Relaxed surfaces of CuLa3SiS7 (P63)

Miller indices refer to the conventional cell with roughly a = 10.3 Å, c = 5.8 Å. A slab's termination, or an adsorbate's site, needn't be the most stable one. Unless it was free, the lattice is the bulk crystal's, which may come from another functional.

A (10-10) slab (4 Cu, 12 La, 28 S and 4 Si atoms), relaxed in r2SCAN:
48
Lattice="5.8488 0 0 0 10.3606 0 0 0 33.1158" pbc="T T F"
S 3.891 3.593 7.876
S 3.798 7.065 8.402
Si 4.566 5.17 9.07
La 4.957 9.634 9.11
S 0.813 5.223 9.247
S 2.099 10.014 9.663
La 2.192 2.704 9.961
S 5.126 1.668 10.597
La 2.132 7.243 10.908
S 3.757 4.894 11.089
S 5.103 8.251 11.395
Cu 2.198 0.024 11.937
Cu 5.17 0.021 12.113
S 2.204 2.125 12.778
La 5.056 3.088 13.15
S 0.805 5.541 13.14
S 2.189 8.693 13.45
La 5.026 7.876 14.218
S 5.121 0.428 14.308
Si 1.616 5.185 15.076
S 3.718 5.182 15.095
La 2.13 0.592 15.232
S 0.797 3.331 15.743
S 0.797 6.705 16.343
S 3.721 8.835 16.773
S 3.722 1.85 17.373
La 5.055 4.588 17.884
S 0.793 10.359 18.021
Si 4.541 10.356 18.04
S 2.196 4.752 18.808
La 2.102 7.665 18.898
S 5.114 6.848 19.665
La 2.131 2.092 19.966
S 3.73 10 19.976
S 5.128 3.055 20.338
Cu 2.246 5.159 21.003
Cu 5.122 5.157 21.179
S 2.179 7.29 21.72
S 0.833 0.286 22.027
La 5.056 8.298 22.208
S 2.202 3.512 22.519
La 5.117 2.476 23.155
S 5.023 5.527 23.453
S 3.738 10.317 23.869
Si 1.641 0.01 24.046
La 2.032 5.907 24.006
S 0.873 8.476 24.714
S 0.966 1.587 25.239

A (10-12) slab (8 Cu, 24 La, 56 S and 8 Si atoms), relaxed in r2SCAN with the first 41 atoms held:
96
Lattice="10.3606 0 0 0 18.8741 0 0 0 26.3482" pbc="T T F"
S 3.468 11.505 11.213
La 3.059 1.708 11.25
S 0 6.841 11.259
S 7.298 10.836 11.431
S 7.033 15.628 11.482
Cu 0 0.698 11.713
Cu 5.18 10.135 11.713
S 3.658 15.083 11.66
S 6.702 5.2 11.805
La 2.121 9.046 11.935
S 8.243 18.839 11.898
S 3.327 4.655 11.983
Si 5.18 16.533 12.041
S 1.712 18.171 12.116
La 7.666 8.102 12.242
S 0 13.435 12.185
S 4.775 8.017 12.35
La 9.787 16.489 12.584
S 5.511 2.149 12.8
Si 5.18 4.252 12.967
La 0.573 4.608 13.381
S 10.03 9.603 13.446
La 2.695 12.996 13.723
S 5.586 13.128 13.76
S 8.648 2.974 13.994
La 8.239 12.051 14.031
S 5.18 17.184 14.039
S 2.118 2.306 14.211
S 1.853 7.097 14.263
S 8.839 6.552 14.441
Cu 0 1.604 14.493
Cu 5.18 11.041 14.493
S 1.522 15.543 14.586
La 7.302 0.515 14.715
S 3.062 10.308 14.679
Si 0 8.002 14.821
S 8.508 14.998 14.764
S 6.893 9.64 14.897
S 5.18 4.904 14.966
La 2.486 18.445 15.023
S 9.955 18.36 15.13
S 10.035 8.004 7.895
S 5.487 11.197 8.117
La 0.406 2.82 8.253
S 8.556 0.982 8.4
S 5.185 15.515 8.424
La 2.7 10.974 8.481
S 1.791 5.267 8.615
S 2.058 0.517 8.669
La 8.17 10.097 8.708
S 8.788 4.809 8.762
S 8.55 13.109 9.025
S 1.647 13.633 8.975
Cu 10.34 18.629 9.003
Si 10.312 6.304 9.112
Cu 5.157 9.191 9.071
La 7.34 17.337 9.232
S 3.103 8.39 9.282
S 5.05 3.063 9.387
La 2.634 16.64 9.447
S 6.816 7.783 9.456
La 4.633 5.876 9.749
S 10.036 16.524 9.651
S 0.294 10.697 10.072
Si 0.002 12.84 10.09
La 5.727 13.307 10.189
La 7.563 2.638 10.636
S 4.903 18.184 10.722
S 0.33 2.806 11.089
La 4.55 7.92 15.262
S 0.274 12.599 15.731
Si 10.351 14.744 15.866
La 5.807 14.76 16.071
S 4.912 1.022 16.401
La 8.01 4.362 16.372
S 0.434 4.537 16.616
La 2.975 3.438 16.738
S 10.29 8.826 16.826
S 3.518 13.269 16.79
S 7.272 12.528 17.122
Cu 0.013 2.447 17.21
La 2.158 10.918 17.177
Cu 5.156 11.858 17.251
Si 5.15 18.052 17.26
S 8.273 1.735 17.416
S 3.621 16.766 17.43
S 7.026 17.243 17.37
La 7.454 9.827 17.534
S 6.856 6.891 17.636
S 1.693 1.074 17.721
S 3.307 6.407 17.718
S 10.326 15.516 17.794
S 4.663 9.773 17.873
La 9.803 18.339 17.877
Si 5.187 5.779 18.111
S 5.549 3.84 18.53

A (11-21) slab (6 Cu, 18 La, 42 S and 6 Si atoms), relaxed in r2SCAN with the first 28 atoms held:
72
Lattice="11.8975 0 0 -1.6358 11.7845 0 0 0 27.8984" pbc="T T F"
S 7.239 6.095 11.698
S 9.217 1.476 12.05
S 2.113 4.645 12.323
S -1.413 10.453 12.305
Si 0.599 9.797 12.595
S 3.904 7.851 12.676
S 10.372 4.722 12.857
Cu 5.42 6.224 13.013
La 9.459 7.669 13.008
S 0.489 7.75 13.197
La 3.421 2.247 13.28
S 7.186 9.401 13.333
La 7.522 3.764 13.359
S 0.376 2.019 13.749
S 1.632 10.983 13.989
La 4.631 10.193 14.439
S 6.037 1.331 14.549
Si 11.059 3.591 14.534
La 8.732 11.709 14.517
S 5.042 4.641 14.565
La 2.694 6.287 14.79
Cu 6.857 7.875 14.952
S 8.324 6.192 15.222
S 9.335 2.658 15.384
S 10.115 9.397 15.576
S 0.195 4.778 15.928
S 3.098 1.97 16.183
S 4.988 7.947 16.2
S 4.28 2.741 7.731
S 7.415 7.101 8.325
S 7.384 1.389 8.846
Cu 2.416 3.133 8.886
S 0.88 4.733 8.946
La 6.237 4.317 8.955
S 9.173 4.317 9.394
S 4.262 6.308 9.528
La 4.624 0.761 9.551
Si 8.787 6.321 9.636
La -1.255 10.577 9.643
S 7.814 10.61 9.724
S 1.777 1.239 10.122
S 10.397 7.583 10.14
Si 8.173 0.375 10.528
S 1.415 9.793 10.54
La 1.708 6.809 10.611
La 5.916 8.437 10.716
La -0.218 3.168 10.892
Cu 3.927 4.653 11.024
S 5.34 2.934 11.303
S 4.823 11.116 11.339
S 6.761 11.164 16.389
Si 5.13 1.372 16.515
S 1.377 7.948 16.814
Cu 8.272 9.52 16.881
La 0.271 10.764 17.081
S 3.303 11.127 17.134
La 6.52 5.574 17.3
S 11.741 1.048 17.553
S 3.4 5.268 17.589
La 10.372 7.064 17.714
S 6.146 2.596 17.86
La 1.283 3.45 18.108
La 8.982 1.8 18.206
S 7.74 7.924 18.395
S 9.048 4.603 18.509
Si 2.297 6.918 18.493
La 5.584 9.681 18.602
Cu 9.34 11.058 18.948
S -0.943 9.532 19.117
S 0.667 5.88 19.432
S 3.474 8.057 19.744
S 7.348 11.45 19.915

A (20-21) slab (6 Cu, 18 La, 42 S and 6 Si atoms), relaxed in r2SCAN with the first 29 atoms held:
72
Lattice="10.3606 0 0 5.1803 14.7424 0 0 0 26.8515" pbc="T T F"
S 8.243 1.288 11.354
S 8.648 4.954 11.38
S 1.712 0.86 11.912
S 2.118 4.526 11.937
S 6.702 10.192 11.876
S 13.688 9.843 12.331
Cu 10.361 4.107 12.566
La 7.875 7.604 12.605
S 10.766 7.733 12.561
S 12.213 13.147 12.828
Si 10.361 14.209 12.776
La 14.967 14.48 13.25
S 8.839 12.798 13.283
La 7.302 3.335 13.365
La 3.059 6.999 13.393
Si 5.18 10.068 13.37
La 10.934 10.596 13.509
S 5.18 1.134 14.056
La 2.486 2.73 14.154
S 9.955 2.721 14.29
S 4.849 4.65 14.297
Cu 10.361 6.427 14.346
S 5.511 8.239 14.422
S 5.18 11.736 14.649
S 8.243 5.928 14.914
S 8.648 9.595 14.939
S 1.522 0.09 15.435
S 12.073 5.501 15.472
S 12.479 9.167 15.497
S 8.337 0.47 7.906
S 6.672 5.449 8.124
S 7.322 14.698 8.419
S 3.258 5.104 8.593
Cu 5.12 14.416 8.706
S 10.675 3.242 9.012
La 7.894 3.054 9.104
S 12.322 8.6 9.068
S 8.907 8.126 9.446
Si 5.148 5.297 9.531
La 2.899 2.391 9.737
Si 10.507 9.343 9.698
La 12.56 13.667 9.875
La 11.041 5.891 10.01
La 4.654 9.614 9.965
S 4.774 12.538 10.157
S 10.362 11.292 10.313
La 7.625 13.082 10.585
S 4.851 0.048 10.735
Cu 10.355 1.781 10.734
S 5.444 3.506 10.704
S 5.171 6.973 10.951
S 13.676 14.498 15.917
Cu 10.347 8.664 16.183
La 7.757 12.086 16.335
S 7.053 3.136 16.442
Si 5.165 4.194 16.395
S 10.661 12.57 16.432
La 5.815 0.572 16.747
La 9.768 4.437 16.766
S 3.769 2.663 16.899
Si 10.37 0.171 16.99
La 7.272 8.079 17.05
La 13.601 11.484 17.174
S 5.144 5.881 17.615
S 9.972 7.093 17.818
La 12.95 7.695 17.82
S 4.877 9.344 17.795
Cu 10.307 10.849 17.948
S 10.318 1.938 18.07
S 5.551 13.156 18.101
S 8.192 10.393 18.359
S 12.099 10.09 18.971
